Crystal record: Sr3Bi2 (R-3)

The starting structure is a guess, made by putting other elements into another crystal's structure, and relaxing or resizing it with learned potentials.

How was it computed?
r2SCAN: meta-GGA DFT (our DFT code), gave the structure
PBEsol: plane-wave DFT (our DFT code), relaxed for itself
PET-OMat-S: machine-learned potential, relaxed for itself

Computing times, on virtual CPUs of a shared AMD EPYC server
Method | k-points | One run
r2SCAN (our DFT code) | 4×4×4 | 70 s on 2 CPUs
PBEsol (our DFT code) | 4×4×4 | 73 s on 1 CPU
r2SCAN+D3(BJ)-ATM (our DFT code) | 4×4×4 | 55 s on 2 CPUs
SCAN+rVV10 (VASP) | 4×4×4 | not given
B1WC (VASP) | 2×2×2 | not given
HSE06 (our DFT code) | 2×2×2 | 61 s on 2 CPUs
PET-OMat-S | n/a | under 1 s on 1 CPU
One run is the wall time to compute the 15-atom cell from scratch, at fixed geometry with those k-points, plus any analysis of its bands, orbitals and charges, which differs between methods. Semilocal runs correct the energies, forces and stresses of HSE06 (our DFT code) for a coarse k-mesh, and a single run's time leaves them out.

Where are the atoms?
The crystal is trigonal (R-3). Its primitive cell in POSCAR format:
Sr3Bi2
1.0
4.966 2.8671 7.1053
-4.966 2.8671 7.1053
0 -5.7342 7.1053
Sr Bi
9 6
Direct
0 0 0
0.1796 0.1796 0.1796
0.8204 0.8204 0.8204
0.4165 0.6909 0.1238
0.5835 0.3091 0.8762
0.1238 0.4165 0.6909
0.8762 0.5835 0.3091
0.6909 0.1238 0.4165
0.3091 0.8762 0.5835
0.5922 0.9443 0.2037
0.4078 0.0557 0.7963
0.2037 0.5922 0.9443
0.7963 0.4078 0.0557
0.9443 0.2037 0.5922
0.0557 0.7963 0.4078

What does the calculation predict?
Formation energy (eV/atom): r2SCAN gives −1.120, PBEsol gives −0.942, PET-OMat-S gives −0.889
Bulk modulus (GPa): PBEsol gives 29, PET-OMat-S gives 25
Shear modulus (GPa): PBEsol gives 17, PET-OMat-S gives 15

What is known of its stability?
At 0 K, PBEsol finds no imaginary vibration at the zone centre.